Relaxed structures from a DFT study of these cases:
- a Ga vacancy near the interface of amorphous SiO2 on amorphous InGaZnO4
- a Ga vacancy with added H near the interface of amorphous SiO2 on amorphous InGaZnO4

They can include metastable forms and reference structures, such as a clean host or a free molecule. Learned potentials proposed many of the starting structures, and made any amorphous part.

A periodic cell (Ga19In20O150Si35Zn20, charge -1), relaxed in r2SCAN:
244
Lattice="11 0 0 0 11 0 0 0 26.3236" pbc="T T T"
Si 9.332 10.085 0.102
O 9.85 0.558 0.309
O 7.669 10.033 0.26
O 6.843 2.003 0.498
O 4.672 3.789 0.629
Zn 0.48 5.892 0.599
O 1.524 7.622 0.567
Ga 6.347 0.264 0.702
Zn 8.973 2.163 0.67
O 2.083 2.619 0.757
In 5.409 5.886 0.931
O 9.588 6.058 1.063
O 6.779 7.443 1.075
O 3.039 10.64 1.082
O 9.969 9.038 1.185
Zn 2.981 4.031 1.968
In 8.661 7.552 2.08
Ga 0.671 8.764 2.087
In 1.995 1.115 2.234
O 9.178 3.229 2.251
O 1.086 4.926 2.275
O 5.874 10.964 2.427
Zn 4.171 9.666 2.547
O 4.271 5.545 2.675
O 0.695 10.574 2.831
Ga 10.755 3.78 2.958
O 2.301 8.548 3.04
O 6.071 3.034 3.192
O 3.237 2.631 3.317
O 10.637 7.608 3.271
O 0.635 2.275 3.558
Zn 7.909 2.695 3.579
O 3.359 0.024 3.701
Zn 3.539 7.154 3.679
O 8.061 8.741 3.685
Ga 5.559 4.683 3.784
O 7.039 5.816 3.792
Zn 7.3 10.473 3.762
In 4.997 1.383 3.909
O 4.977 8.451 3.903
Zn 0.677 6.15 4.03
O 8.569 0.943 4.23
Ga 1.892 9.975 4.348
O 10.253 4.748 4.552
Zn 6.616 7.599 4.599
In 10.645 0.793 4.696
Ga 2.468 2.344 5.025
O 2.355 6.341 4.979
In 9.717 8.502 5.099
O 6.17 0.129 5.253
O 0.19 9.854 5.296
In 8.32 5.206 5.434
O 4.85 4.873 5.473
O 1.691 0.787 5.584
O 7.364 3.386 5.624
Zn 4.855 9.537 5.701
O 4.239 2.148 5.751
O 2.772 9.137 5.798
O 1.785 3.795 5.931
O 8.328 7.187 5.925
Zn 10.893 3.785 6.247
Ga 3.131 5.03 6.242
In 7.87 1.23 6.328
O 10.036 2.061 6.316
O 0.118 7.159 6.258
Ga 1.916 7.65 6.496
O 5.957 8.073 6.517
O 8.615 9.893 6.599
Ga 5.714 3.77 6.798
Ga 4.579 1.256 7.356
O 9.543 5.017 7.371
O 3.102 6.496 7.417
Ga 7.562 8.519 7.383
O 4.383 10.434 7.437
In 2.121 10.582 7.371
O 6.206 2.099 7.589
O 3.91 4.003 7.734
O 6.414 5.277 7.747
Zn 5.085 6.8 7.716
Ga 10.298 6.768 7.854
O 2.94 1.413 8.233
Zn 10.633 1.784 8.215
O 1.591 8.572 8.205
Zn 9.595 10.249 8.267
O 0.387 0.027 8.388
O 8.658 1.109 8.36
O 8.918 7.733 8.507
Ga 2.582 3.146 8.658
O 0.731 3.352 8.698
O 9.12 4.528 8.712
O 6.988 9.378 9.002
O 0.432 6.119 9.112
Ga 7.291 4.996 9.34
O 4.533 7.857 9.303
Ga 7.297 1.43 9.516
In 2.389 7.002 9.481
In 4.948 9.892 9.451
O 5.582 0.85 9.86
Ga 10.857 4.503 9.942
Zn 0.954 9.508 9.901
O 6.903 3.308 10.058
O 9.954 9.81 10.213
O 2.93 10.224 10.193
O 3.732 5.684 10.42
O 3.182 2.914 10.468
O 6.814 6.382 10.502
In 8.247 8.442 10.491
Zn 5.083 2.643 10.6
Ga 5.05 6.88 10.839
In 2.459 0.987 11.023
O 0.481 1.377 11.13
O 8.299 1.068 11.153
O 9.68 3.796 11.182
O 1.553 8.039 11.181
Ga 10.041 0.327 11.31
O 1 4.952 11.4
Zn 2.893 4.484 11.65
O 9.287 7.085 11.642
In 7.958 3.02 12.043
O 4.556 8.098 12.149
O 7.175 9.268 12.081
O 5.783 2.315 12.373
In 0.194 6.798 12.361
Zn 0.004 3.835 12.733
Zn 7.955 6.373 12.754
Zn 7.724 0.006 12.901
O 3.413 1.193 12.904
O 7.246 4.665 13.005
O 9.755 10.537 12.981
In 2.599 8.484 13.07
O 4.151 4.877 13.197
Ga 5.779 8.92 13.299
Si 4.983 1.312 13.418
O 5.766 10.88 13.449
O 2.102 6.474 13.528
O 0.464 8.489 13.637
O 10.184 5.447 13.701
O 1.912 3.846 13.815
O 1.293 10.822 13.811
O 8.162 1.835 13.888
O 10.738 2.341 13.925
Si 10.924 9.973 13.99
Si 2.829 5.165 14.124
O 6.753 7.498 14.152
In 1.801 1.777 14.336
In 5.754 3.969 14.252
O 4.02 9.057 14.546
O 4.942 2.154 14.788
Si 9.394 2.327 14.836
Si 9.718 5.286 15.238
O 9.06 3.812 15.406
O 10.238 9.942 15.474
O 3.299 5.427 15.64
O 8.619 6.415 15.612
Si 6.997 6.663 15.562
O 6.191 5.301 15.681
O 9.7 1.416 16.134
Si 4.034 9.629 16.081
O 0.029 5.402 16.187
O 5.373 10.512 16.233
O 1.979 2.028 16.319
O 2.746 10.527 16.458
O 7.88 10.638 16.526
Si 9.475 10.872 16.545
O 6.543 7.532 16.861
Si 6.498 0.102 17.212
O 4.41 3.627 17.187
Si 3.575 4.997 17.166
O 4.116 8.447 17.173
Si 2.484 0.901 17.319
O 6.323 1.712 17.392
Si 0.555 5.342 17.698
O 2.094 4.838 17.828
Si 5.238 7.478 17.823
Si 4.998 2.403 18.038
O 4.474 6.065 17.989
O 10.032 10.608 18.037
O 3.85 1.271 18.126
O 0.492 6.857 18.297
O 1.399 0.644 18.488
O 10.571 4.397 18.572
O 6.409 10.493 18.708
Si 10.911 0.503 19.061
O 10.128 1.904 19.269
O 5.771 8.009 19.277
O 5.383 2.954 19.521
O 2.545 8.015 19.567
Si 1.128 7.24 19.72
Si 10.341 3.399 19.814
Si 5.853 9.535 19.862
O 4.318 9.87 20.278
O 3.099 3.788 20.544
O 1.394 5.879 20.532
O 0.035 10.809 20.508
O 0.148 8.199 20.578
O 9.069 3.886 20.714
O 0.626 3.398 20.791
Si 4.69 3.716 20.754
Si 3.295 8.75 20.806
O 5.18 5.256 20.886
Si 1.771 4.454 21.156
O 6.722 9.758 21.198
Si 0.562 9.562 21.366
O 2.158 9.532 21.646
O 4.019 7.597 21.702
O 4.981 2.928 22.13
Si 4.995 6.358 22.054
Si 8.806 3.891 22.309
O 6.477 6.897 22.325
O 7.553 2.946 22.662
O 1.928 4.751 22.74
Si 6.822 10.3 22.734
O 8.896 7.985 22.793
O 10.899 9.646 22.819
O 8.518 5.377 22.919
O 6.103 0.739 22.953
O 8.414 10.569 22.995
Si 6.121 2.34 23.103
O 10.157 3.435 23.061
Si 7.834 6.836 23.161
O 4.381 5.593 23.372
Si 9.438 9.393 23.408
O 6.271 9.194 23.743
Si 2.91 5.17 23.948
O 5.759 2.798 24.618
Si 10.591 3.52 24.619
O 2.401 6.506 24.745
O 0.77 2.434 24.818
O 7.58 6.876 24.77
O 2.962 3.843 24.891
O 9.594 9.336 25.007
O 3.015 1.05 25.155
O 10.937 5.024 25.176
O 2.841 9.258 25.181
O 9.19 3.252 25.425
Si 2.253 2.481 25.472
In 6.317 8.507 25.642
In 8.718 5.343 25.708
Si 2.748 7.725 25.786
Si 3.461 10.629 25.85
O 5.102 10.468 25.903
Si 5.985 3.254 26.159
O 6.866 4.625 26.295
O 4.297 7.435 26.295

A periodic cell (Ga19In20O150Si35Zn20, net moment 1 μB), relaxed in r2SCAN:
244
Lattice="11 0 0 0 11 0 0 0 26.3236" pbc="T T T"
Si 9.342 10.096 0.099
O 9.872 0.563 0.323
O 7.678 10.047 0.266
O 6.848 2.015 0.51
Zn 8.977 2.164 0.643
O 4.681 3.795 0.64
Zn 0.479 5.9 0.583
O 1.525 7.63 0.575
Ga 6.354 0.274 0.708
O 2.084 2.627 0.765
In 5.416 5.897 0.923
O 9.588 6.059 1.06
O 6.773 7.464 1.089
O 3.042 10.642 1.094
O 9.975 9.046 1.184
Zn 3.002 4.029 1.955
In 8.663 7.564 2.067
Ga 0.674 8.769 2.079
In 2.002 1.121 2.235
O 9.198 3.214 2.24
O 1.092 4.931 2.272
O 5.879 10.975 2.438
Zn 4.177 9.677 2.548
O 4.278 5.553 2.677
O 0.695 10.585 2.848
Ga 10.767 3.779 2.942
O 2.298 8.551 3.046
O 6.079 3.037 3.218
O 3.248 2.639 3.327
O 10.64 7.616 3.271
Zn 7.913 2.672 3.534
O 0.654 2.289 3.585
O 3.359 0.027 3.719
Zn 3.543 7.158 3.669
O 8.065 8.737 3.698
Ga 5.558 4.69 3.786
O 7.041 5.816 3.803
Zn 7.298 10.468 3.766
In 4.997 1.386 3.921
O 4.976 8.46 3.913
Zn 0.694 6.151 3.979
O 8.569 0.941 4.23
Ga 1.897 9.968 4.351
O 10.253 4.753 4.54
Zn 6.616 7.599 4.594
In 10.648 0.777 4.673
Ga 2.46 2.345 5.023
O 2.351 6.339 4.972
In 9.724 8.49 5.099
O 6.178 0.138 5.271
O 0.197 9.848 5.312
In 8.324 5.199 5.425
O 4.856 4.883 5.482
O 1.687 0.794 5.611
O 7.358 3.391 5.664
Zn 4.858 9.536 5.7
O 4.235 2.153 5.77
O 2.771 9.132 5.808
O 8.34 7.171 5.945
O 1.795 3.782 5.976
Zn 10.893 3.781 6.186
Ga 3.133 5.039 6.235
In 7.864 1.251 6.321
O 10.036 2.061 6.295
O 0.108 7.14 6.273
Ga 1.901 7.644 6.479
O 5.963 8.072 6.521
O 8.636 9.865 6.623
Ga 5.719 3.772 6.804
Ga 4.581 1.251 7.359
O 9.547 4.994 7.412
O 3.085 6.503 7.418
Ga 7.573 8.494 7.388
O 4.382 10.431 7.441
In 2.119 10.578 7.369
O 6.198 2.101 7.627
O 3.923 4.028 7.743
Zn 5.073 6.798 7.697
O 6.404 5.283 7.775
Ga 10.284 6.762 7.862
Zn 10.643 1.787 8.16
O 1.549 8.576 8.196
O 8.666 1.115 8.35
O 2.956 1.408 8.29
Zn 9.607 10.269 8.265
O 0.406 0.047 8.429
O 8.88 7.671 8.543
Ga 2.595 3.165 8.635
O 0.743 3.324 8.726
O 9.111 4.511 8.747
O 6.99 9.365 9.01
O 0.424 6.118 9.135
O 4.53 7.829 9.305
Ga 7.263 5.008 9.363
In 4.963 9.873 9.442
Ga 7.312 1.42 9.516
In 2.37 7.051 9.467
O 5.606 0.83 9.898
Ga 10.841 4.492 9.894
Zn 0.938 9.513 9.9
O 6.956 3.306 10.091
O 9.946 9.819 10.218
O 2.941 10.174 10.157
O 3.219 2.939 10.455
O 3.635 5.716 10.472
In 8.256 8.453 10.498
Zn 5.116 2.635 10.598
O 6.753 6.334 10.585
In 2.508 0.984 10.888
Ga 4.996 6.882 10.868
O 8.336 1.071 11.162
O 0.551 1.344 11.242
O 1.501 8.051 11.198
Ga 10.078 0.326 11.332
O 9.785 3.713 11.25
O 0.959 4.91 11.402
O 9.238 7.017 11.617
Zn 2.893 4.449 11.668
In 7.963 2.987 12.085
O 4.513 8.13 12.143
O 7.183 9.235 12.106
O 5.798 2.308 12.38
In 0.138 6.814 12.367
Zn 0.1 3.807 12.749
Zn 7.811 6.394 12.693
O 3.424 1.14 12.828
Zn 7.745 10.97 12.918
O 9.769 10.518 12.996
O 7.281 4.628 13.051
In 2.551 8.526 13.088
O 4.182 4.871 13.206
Ga 5.743 8.921 13.304
Si 4.979 1.286 13.39
O 5.782 10.87 13.44
O 2.111 6.465 13.472
O 1.959 3.821 13.661
O 10.263 5.388 13.695
O 0.407 8.421 13.695
O 1.317 10.707 13.815
O 8.198 1.804 13.906
O 10.777 2.339 13.924
Si 10.906 9.921 14.022
Si 2.84 5.178 14.097
O 6.69 7.458 14.122
In 1.849 1.681 14.261
In 5.764 3.925 14.285
O 4.012 9.068 14.542
O 4.883 2.127 14.758
Si 9.425 2.317 14.85
Si 9.73 5.282 15.217
O 9.083 3.802 15.396
O 8.61 6.409 15.53
Si 6.985 6.644 15.539
O 10.23 9.929 15.503
O 3.246 5.395 15.626
O 6.188 5.277 15.688
O 9.759 1.408 16.134
Si 4.031 9.644 16.081
O 2.016 2.045 16.221
O 0.017 5.421 16.193
O 5.372 10.524 16.222
O 2.737 10.541 16.44
O 7.877 10.682 16.511
Si 9.474 10.876 16.568
O 6.538 7.525 16.828
Si 6.489 0.121 17.209
O 4.399 3.637 17.171
Si 3.552 4.997 17.164
O 4.116 8.46 17.165
Si 2.472 0.935 17.273
O 6.302 1.73 17.38
Si 0.537 5.356 17.71
O 2.076 4.841 17.831
Si 5.238 7.485 17.807
Si 4.979 2.416 18.037
O 4.46 6.077 17.956
O 3.823 1.291 18.105
O 10.003 10.618 18.067
O 0.484 6.871 18.302
O 1.346 0.725 18.406
O 10.55 4.407 18.571
O 6.407 10.505 18.699
Si 10.898 0.539 19.06
O 10.091 1.923 19.287
O 5.784 8.015 19.253
O 5.361 2.962 19.518
O 2.544 8.013 19.57
Si 1.118 7.256 19.728
Si 10.322 3.42 19.826
Si 5.855 9.539 19.853
O 4.318 9.868 20.259
O 3.09 3.815 20.548
O 1.368 5.895 20.546
O 0.097 10.848 20.496
O 0.144 8.233 20.569
O 9.06 3.925 20.728
O 0.619 3.411 20.787
Si 4.681 3.727 20.759
Si 3.3 8.75 20.806
O 5.188 5.262 20.885
Si 1.758 4.47 21.163
O 6.719 9.759 21.191
Si 0.577 9.588 21.363
O 4.035 7.603 21.697
O 2.17 9.53 21.655
O 4.974 2.936 22.133
Si 5.003 6.361 22.056
Si 8.802 3.905 22.324
O 6.487 6.894 22.331
O 7.548 2.96 22.668
O 1.921 4.757 22.749
Si 6.817 10.306 22.727
O 8.905 7.993 22.799
O 10.897 9.678 22.806
O 6.098 0.746 22.942
O 8.523 5.382 22.969
O 8.408 10.576 22.99
Si 6.116 2.346 23.102
O 10.16 3.438 23.058
Si 7.839 6.851 23.174
O 4.378 5.599 23.372
Si 9.441 9.409 23.402
O 6.264 9.204 23.74
Si 2.909 5.177 23.951
O 5.757 2.794 24.623
Si 10.596 3.525 24.614
O 0.772 2.439 24.824
O 2.402 6.511 24.755
O 7.581 6.903 24.784
O 2.964 3.851 24.9
O 9.603 9.355 25.003
O 3.019 1.057 25.169
O 10.942 5.029 25.173
O 2.842 9.267 25.19
O 9.191 3.262 25.416
Si 2.254 2.488 25.476
In 6.32 8.524 25.642
In 8.722 5.352 25.692
Si 2.75 7.732 25.79
O 5.106 10.475 25.919
Si 3.465 10.635 25.858
Si 5.989 3.261 26.158
O 6.868 4.635 26.287
O 4.298 7.445 26.305

A periodic cell (Ga19In20O150Si35Zn20, charge +3, net moment 2 μB), relaxed in HSE06:
244
Lattice="11 0 0 0 11 0 0 0 26.3236" pbc="T T T"
O 6.897 4.539 0.019
Si 9.322 10.076 0.088
O 7.626 9.974 0.194
O 4.629 10.306 0.307
O 6.715 1.896 0.393
O 9.786 0.526 0.476
Zn 8.882 2.135 0.495
O 4.656 3.77 0.568
Zn 0.475 5.785 0.564
O 1.59 7.455 0.562
Ga 6.27 0.159 0.721
O 2.073 2.497 0.711
O 1.964 10.386 0.815
In 5.457 5.804 0.943
O 9.585 5.993 1.062
O 6.774 7.416 1.131
O 10.021 9.022 1.143
Zn 3.041 3.879 1.877
Ga 0.899 8.794 1.863
In 8.725 7.573 1.969
In 1.81 1.014 2.157
O 9.209 3.119 2.15
O 1.088 4.754 2.241
Zn 4.504 9.506 2.504
O 6.071 10.909 2.516
O 4.375 5.454 2.706
Ga 10.744 3.641 2.938
O 2.581 8.513 2.865
O 10.884 7.543 3.147
O 0.668 10.359 3.152
Zn 7.914 2.415 3.307
O 3.195 2.577 3.325
O 6.104 2.928 3.28
O 3.428 10.983 3.286
O 0.613 2.13 3.603
Zn 3.638 7.062 3.66
O 8.175 8.582 3.748
Ga 5.598 4.586 3.84
Zn 0.81 5.978 3.845
In 4.966 1.297 3.882
Zn 7.337 10.325 3.911
O 7.077 5.684 3.983
O 5.094 8.346 4.068
Ga 2.184 9.903 4.169
O 8.546 0.853 4.272
O 10.316 4.583 4.557
In 10.615 0.59 4.723
Zn 6.755 7.476 4.719
O 2.414 6.205 4.941
In 9.95 8.174 4.9
Ga 2.366 2.253 4.955
O 6.041 0.042 5.3
O 1.756 0.557 5.439
O 4.839 4.732 5.524
In 8.413 5.021 5.457
O 4.127 2.002 5.737
O 2.698 9.042 5.708
O 7.281 3.287 5.844
Zn 4.934 9.36 5.821
O 10.777 9.787 5.807
O 8.622 7.021 6.059
O 1.81 3.584 6.18
Ga 3.127 4.954 6.215
O 0.218 6.977 6.241
In 7.827 1.264 6.34
O 10.041 1.883 6.346
Zn 10.826 3.669 6.337
Ga 1.944 7.534 6.468
O 6.129 7.933 6.706
Ga 5.656 3.616 6.812
O 8.237 10.314 7
Ga 4.445 0.961 7.215
In 1.964 10.471 7.266
O 3.17 6.424 7.404
O 9.343 4.788 7.465
Ga 10.034 6.613 7.642
Ga 7.513 8.745 7.616
Zn 10.027 9.835 7.622
O 4.293 10.175 7.553
O 5.941 1.88 7.685
O 3.89 3.908 7.808
Zn 5.233 6.669 7.911
O 6.403 4.898 8.076
O 2.853 1.21 8.235
O 1.637 8.57 8.192
Zn 10.322 1.647 8.303
Ga 2.375 2.974 8.383
O 9.168 8.116 8.438
O 8.333 2.036 8.479
O 0.301 10.985 8.482
O 0.568 3.19 8.726
Ga 8.026 3.983 8.755
O 0.358 6.087 8.946
O 6.892 9.272 9.296
Ga 6.724 1.516 9.418
In 2.362 6.914 9.371
O 4.479 7.635 9.483
Zn 4.875 4.081 9.613
In 4.829 9.656 9.675
Ga 10.867 4.545 9.835
Zn 0.989 9.524 9.948
O 5.315 0.617 10.144
O 6.606 3.248 10.106
O 3.137 3.023 10.188
O 9.126 4.173 10.25
O 3.765 5.532 10.473
In 8.468 8.925 10.541
O 2.834 10.089 10.616
In 3.044 1.085 10.738
O 10.261 9.929 10.729
O 1.624 7.886 11.129
O 7.116 5.605 11.237
O 6.686 6.885 11.218
O 8.593 1.22 11.274
Ga 4.763 6.88 11.342
O 0.779 4.879 11.419
Zn 2.703 4.313 11.536
Ga 10.339 0.556 11.596
O 9.355 7.262 11.592
O 1.022 1.292 11.729
In 7.789 3.06 11.909
O 4.748 8.665 11.952
O 7.561 5.252 12.395
In 0.363 6.841 12.392
O 7.599 9.372 12.434
In 2.779 9.009 12.703
O 3.573 1.126 12.792
O 5.77 2.801 12.759
Zn 7.952 0.306 13.03
O 4.524 6.037 13.036
Zn 0.558 4.081 13.235
O 6.013 0.157 13.344
O 9.918 10.956 13.346
Si 5.053 1.468 13.433
Zn 8.505 7.916 13.44
Ga 5.85 9.244 13.385
O 2.511 4.434 13.466
O 2.16 7.102 13.648
O 10.403 8.329 13.59
O 10.343 5.517 13.681
In 1.672 1.26 13.839
O 8.273 2.24 13.836
O 1.326 10.131 13.784
Si 3.181 5.877 13.917
O 10.901 2.514 13.966
Si 10.754 9.803 14.129
O 6.776 7.917 14.414
O 4.175 9.344 14.423
In 5.389 3.865 14.749
Si 9.519 2.517 14.847
O 4.772 1.992 14.925
O 6.627 5.29 15.094
Si 9.829 5.468 15.219
O 8.733 6.659 15.405
O 9.259 3.986 15.489
O 3.667 5.636 15.467
Si 7.084 6.741 15.515
O 2.021 1.852 15.717
O 10.293 9.918 15.666
O 9.703 1.454 16.035
Si 4.145 9.703 16.03
O 0.112 5.695 16.145
O 5.458 10.581 16.307
O 2.819 10.494 16.469
O 7.912 10.729 16.64
Si 9.502 10.962 16.632
O 4.6 3.843 16.931
O 4.288 8.387 16.941
Si 2.47 1.005 16.997
Si 3.64 5.176 17.048
O 6.634 7.183 16.983
Si 6.53 0.211 17.316
O 6.334 1.831 17.375
O 2.148 4.895 17.55
Si 0.626 5.482 17.651
O 3.749 1.565 17.835
Si 5.296 7.502 17.839
Si 4.989 2.563 17.913
O 4.436 6.144 18.043
O 1.314 0.987 18.11
O 10.051 10.738 18.115
O 0.623 6.953 18.3
O 10.662 4.49 18.469
O 6.378 10.683 18.834
Si 0.013 0.701 18.99
O 10.133 2.031 19.241
O 5.797 8.164 19.222
O 5.278 3.169 19.369
Si 10.384 3.529 19.747
O 2.586 8.047 19.653
Si 1.123 7.366 19.768
Si 5.825 9.642 19.932
O 4.284 9.924 20.335
O 0.422 0.031 20.386
O 3.126 4.131 20.472
O 0.133 8.419 20.48
O 9.124 4.049 20.632
O 1.236 6.025 20.646
O 0.686 3.485 20.69
Si 4.697 3.895 20.682
O 5.339 5.368 20.9
Si 3.305 8.782 20.909
Si 1.745 4.588 21.146
Si 0.61 9.735 21.313
O 6.641 9.747 21.312
O 4.063 7.633 21.769
O 2.152 9.512 21.768
O 4.962 2.993 21.988
Si 5.032 6.393 22.114
Si 8.818 3.95 22.216
O 7.535 3.024 22.502
O 6.46 6.992 22.525
O 1.896 4.703 22.743
O 10.771 9.906 22.659
O 8.904 8.06 22.823
Si 6.698 10.368 22.827
O 6.034 0.839 22.894
O 8.553 5.416 22.887
Si 6.105 2.435 22.978
O 10.152 3.428 22.965
O 8.278 10.606 23.117
Si 7.903 6.863 23.187
O 4.369 5.517 23.335
Si 9.413 9.504 23.382
Si 2.934 5.011 23.923
O 6.038 9.43 23.954
O 5.785 2.919 24.501
Si 10.559 3.45 24.528
O 0.705 2.34 24.787
O 2.972 3.63 24.792
O 2.424 6.275 24.815
O 7.688 6.879 24.813
O 9.687 9.445 24.971
O 2.853 9.044 25.128
O 2.942 0.87 25.177
O 10.893 4.923 25.167
O 9.119 3.192 25.276
Si 2.2 2.328 25.412
In 6.324 8.37 25.628
In 8.736 5.263 25.695
Si 2.799 7.535 25.76
Si 3.088 10.434 25.954
Si 5.953 3.221 26.073
O 4.363 7.287 26.249

A periodic cell (Ga19In20O150Si35Zn20, charge +2, net moment 1 μB), relaxed in HSE06:
244
Lattice="11 0 0 0 11 0 0 0 26.3236" pbc="T T T"
O 6.901 4.551 0.011
Si 9.338 10.081 0.087
O 7.642 9.979 0.179
O 4.691 10.302 0.206
O 6.726 1.904 0.389
O 9.792 0.534 0.478
Zn 8.889 2.146 0.525
O 4.665 3.774 0.569
Zn 0.468 5.783 0.588
O 1.586 7.459 0.559
Ga 6.289 0.164 0.714
O 2.112 2.488 0.716
O 2.034 10.393 0.814
In 5.459 5.809 0.948
O 9.569 6.01 1.039
O 6.74 7.446 1.134
O 10.03 9.025 1.143
Zn 3.057 3.869 1.899
In 8.702 7.587 1.935
Ga 0.921 8.763 1.887
In 1.86 0.996 2.166
O 9.214 3.123 2.179
O 1.1 4.737 2.239
O 6.078 10.867 2.499
Zn 4.558 9.458 2.574
O 4.384 5.428 2.709
Ga 10.772 3.609 2.947
O 2.638 8.488 2.865
O 10.937 7.517 3.133
O 0.71 10.324 3.141
O 3.216 2.555 3.346
O 6.11 2.89 3.262
O 3.466 10.956 3.3
Zn 7.931 2.414 3.354
O 0.635 2.091 3.584
Zn 3.671 7.033 3.693
O 8.2 8.573 3.717
Ga 5.614 4.549 3.835
In 4.998 1.264 3.91
Zn 0.834 5.948 3.87
Zn 7.368 10.306 3.898
O 7.091 5.642 3.956
O 5.142 8.292 4.111
Ga 2.215 9.877 4.176
O 8.573 0.83 4.269
O 10.366 4.551 4.564
In 10.641 0.568 4.722
Zn 6.824 7.434 4.76
In 9.973 8.148 4.87
Ga 2.412 2.216 4.986
O 2.445 6.167 4.955
O 6.084 10.996 5.286
O 1.778 0.524 5.439
In 8.445 4.981 5.429
O 4.86 4.671 5.522
O 2.728 9.006 5.707
O 4.154 1.941 5.766
O 7.313 3.248 5.799
O 10.777 9.761 5.782
Zn 4.98 9.333 5.85
O 8.618 6.984 5.96
O 1.855 3.551 6.209
Ga 3.168 4.93 6.237
O 0.237 6.948 6.214
O 10.078 1.866 6.332
In 7.861 1.24 6.351
Zn 10.861 3.653 6.374
Ga 1.964 7.505 6.482
O 6.162 7.916 6.743
Ga 5.707 3.595 6.826
O 8.259 10.313 7.043
Ga 4.491 0.951 7.286
In 2.029 10.443 7.273
O 9.374 4.776 7.443
O 3.194 6.395 7.42
Ga 10.076 6.583 7.631
Zn 10.065 9.804 7.619
O 4.318 10.155 7.569
O 6.009 1.858 7.683
Ga 7.532 8.745 7.656
O 3.941 3.881 7.841
O 6.474 4.906 8.015
Zn 5.276 6.645 7.956
O 1.652 8.541 8.173
O 2.879 1.201 8.257
Zn 10.358 1.615 8.295
Ga 2.389 2.965 8.377
O 9.208 8.082 8.365
O 0.354 10.966 8.444
O 8.387 2.025 8.458
O 0.578 3.183 8.704
Ga 8.04 3.97 8.735
O 0.395 6.049 8.918
O 6.929 9.2 9.344
In 2.374 6.908 9.392
Ga 6.827 1.466 9.459
O 4.484 7.597 9.512
Zn 4.854 3.998 9.684
In 4.873 9.615 9.723
Ga 10.866 4.533 9.834
Zn 0.992 9.525 9.945
O 6.625 3.238 10.048
O 5.353 0.595 10.1
O 3.108 3.013 10.203
O 9.135 4.115 10.234
O 3.751 5.496 10.535
In 8.519 8.782 10.583
O 10.241 9.955 10.647
O 2.864 10.072 10.619
In 3.011 1.067 10.742
O 1.575 7.904 11.094
O 8.522 1.194 11.203
O 7.105 5.573 11.272
O 6.625 6.822 11.292
O 0.743 4.886 11.415
Ga 4.732 6.813 11.415
Ga 10.295 0.534 11.563
Zn 2.628 4.288 11.562
O 9.243 7.171 11.567
O 0.979 1.289 11.69
In 7.827 3.062 11.86
O 4.699 8.579 12.011
In 0.156 6.919 12.271
O 7.505 5.185 12.438
O 7.523 9.406 12.419
O 5.761 2.813 12.617
In 2.725 8.984 12.721
O 3.543 1.191 12.788
Zn 7.896 0.293 12.997
O 4.506 5.853 13.143
Zn 0.48 4.138 13.245
Zn 8.502 7.866 13.303
O 9.88 10.958 13.314
O 5.95 0.193 13.367
Si 5.037 1.538 13.411
Ga 5.841 9.248 13.403
O 2.433 4.394 13.502
O 2.132 7.072 13.539
O 10.311 5.571 13.702
O 10.398 8.342 13.687
In 1.632 1.3 13.813
O 8.25 2.244 13.786
O 1.301 10.172 13.763
O 10.857 2.532 13.942
Si 3.073 5.844 13.956
Si 10.728 9.827 14.136
In 5.366 4.085 14.423
O 6.8 7.899 14.384
O 4.151 9.331 14.436
O 4.798 2.207 14.848
Si 9.472 2.544 14.822
Si 9.812 5.496 15.237
O 6.561 5.336 15.281
O 9.214 4.013 15.454
O 3.504 5.729 15.516
O 8.735 6.672 15.505
Si 7.097 6.795 15.558
O 1.995 1.884 15.693
O 10.31 10.016 15.679
O 9.637 1.512 16.038
Si 4.112 9.736 16.03
O 0.118 5.654 16.154
O 5.418 10.639 16.269
O 2.779 10.528 16.448
Si 9.467 0.016 16.631
O 7.882 10.746 16.633
O 4.547 3.883 16.915
Si 2.443 1.044 16.974
O 6.634 7.339 16.995
O 4.253 8.461 16.995
Si 3.615 5.201 17.062
Si 6.495 0.244 17.291
O 6.315 1.858 17.357
O 2.139 4.917 17.638
Si 0.616 5.49 17.668
O 3.732 1.589 17.8
Si 5.279 7.553 17.847
Si 4.963 2.61 17.853
O 4.442 6.183 18.028
O 1.284 1.035 18.091
O 10.005 10.796 18.123
O 0.596 6.974 18.301
O 10.632 4.521 18.498
O 6.331 10.694 18.803
Si 10.996 0.735 18.986
O 10.117 2.059 19.282
O 5.257 3.175 19.338
O 5.76 8.18 19.26
O 2.577 8.078 19.649
Si 10.368 3.56 19.771
Si 1.117 7.386 19.759
Si 5.807 9.671 19.927
O 0.432 0.041 20.365
O 4.274 9.954 20.371
O 3.119 4.124 20.484
O 0.122 8.431 20.479
O 1.252 6.049 20.644
O 0.672 3.514 20.71
Si 4.696 3.894 20.656
O 9.116 4.089 20.669
O 5.326 5.372 20.882
Si 3.298 8.796 20.914
Si 1.747 4.608 21.147
Si 0.604 9.75 21.301
O 6.655 9.792 21.29
O 4.054 7.638 21.766
O 2.138 9.516 21.775
O 4.98 3 21.968
Si 5.028 6.396 22.096
Si 8.82 3.965 22.251
O 7.542 3.033 22.527
O 6.467 6.984 22.494
O 10.755 9.93 22.64
O 1.894 4.723 22.745
O 8.902 8.066 22.835
Si 6.696 10.378 22.816
O 6.033 0.848 22.908
Si 6.104 2.446 22.979
O 10.156 3.435 22.988
O 8.553 5.422 22.959
O 8.271 10.614 23.132
Si 7.887 6.882 23.205
O 4.373 5.526 23.327
Si 9.413 9.515 23.385
Si 2.939 5.023 23.919
O 6.032 9.409 23.911
O 5.778 2.93 24.501
Si 10.569 3.455 24.55
O 0.717 2.347 24.806
O 2.979 3.641 24.788
O 2.424 6.285 24.808
O 7.652 6.912 24.825
O 9.716 9.461 24.968
O 2.856 9.046 25.114
O 2.958 0.879 25.154
O 10.903 4.931 25.178
O 9.131 3.197 25.3
Si 2.22 2.333 25.415
In 6.271 8.41 25.633
In 8.732 5.28 25.664
Si 2.794 7.542 25.757
Si 3.125 10.44 25.928
Si 5.961 3.228 26.073
O 4.353 7.287 26.25
